Relaxed crystal structures

Ba4Ge2Te5Se3 (P1), relaxed in r2SCAN:
{"group": "P1", "cell": {"a": 7.376, "b": 7.581, "c": 9.44, "alpha": 108.23, "beta": 90.01, "gamma": 89.9}, "sites": [["Ba", "1a", 0, 0, 0], ["Ba", "1a", -0.0003, 0.983, 0.5046], ["Ba", "1a", 0.5182, 0.5388, 0.3956], ["Ba", "1a", 0.5221, 0.5252, 0.8821], ["Ge", "1a", 0.0119, 0.5477, 0.6458], ["Ge", "1a", 0.5117, 0.9786, 0.2466], ["Te", "1a", 0.0068, 0.3723, 0.3643], ["Te", "1a", 0.0073, 0.3642, 0.8352], ["Te", "1a", 0.2455, 0.7495, 0.1852], ["Te", "1a", 0.5073, 0.1451, 0.5312], ["Te", "1a", 0.5107, 0.1619, 0.0568], ["Se", "1a", 0.2608, 0.7525, 0.7005], ["Se", "1a", 0.7606, 0.7538, 0.7005], ["Se", "1a", 0.762, 0.7745, 0.1919]]}

RbCuTe3 (P-1), relaxed in r2SCAN:
{"group": "P-1", "cell": {"a": 6.451, "b": 6.673, "c": 8.459, "alpha": 86.91, "beta": 79.22, "gamma": 70.97}, "sites": [["Rb", "2i", 0.1027, 0.2028, 0.3053], ["Cu", "2i", 0.3879, 0.3636, 0.8483], ["Te", "2i", 0.0613, 0.2443, 0.8117], ["Te", "2i", 0.3361, 0.7339, 0.9585], ["Te", "2i", 0.4966, 0.7062, 0.4578]]}

HgCd4Te5 (R3m), relaxed in r2SCAN:
{"group": "R3m", "cell": {"a": 4.64, "c": 56.797}, "sites": [["Hg", "3a", 0, 0, 0], ["Cd", "3a", 0, 0, 0.1999], ["Cd", "3a", 0, 0, 0.3999], ["Cd", "3a", 0, 0, 0.5999], ["Cd", "3a", 0, 0, 0.8], ["Te", "3a", 0, 0, 0.0501], ["Te", "3a", 0, 0, 0.25], ["Te", "3a", 0, 0, 0.45], ["Te", "3a", 0, 0, 0.6499], ["Te", "3a", 0, 0, 0.85]]}

HgCd4Te5 (I-4), relaxed in r2SCAN:
{"group": "I-4", "cell": {"a": 10.372, "c": 6.561}, "sites": [["Hg", "2a", 0, 0, 0], ["Cd", "8g", 0.1999, 0.4, -0.0003], ["Te", "8g", 0.1003, 0.2005, 0.2507], ["Te", "2d", 0, 0.5, 0.75]]}

RbCuTe3 (P21/c), relaxed in r2SCAN:
{"group": "P2_1/c", "cell": {"a": 6.297, "b": 6.823, "c": 19.29, "beta": 120.57}, "sites": [["Rb", "4e", 0.8469, 0.7692, 0.4313], ["Cu", "4e", 0.271, 0.5658, 0.2504], ["Te", "4e", 0.1354, 0.8708, 0.3131], ["Te", "4e", 0.6323, 0.3236, 0.3288], ["Te", "4e", 0.455, 0.1549, 0.4229]]}
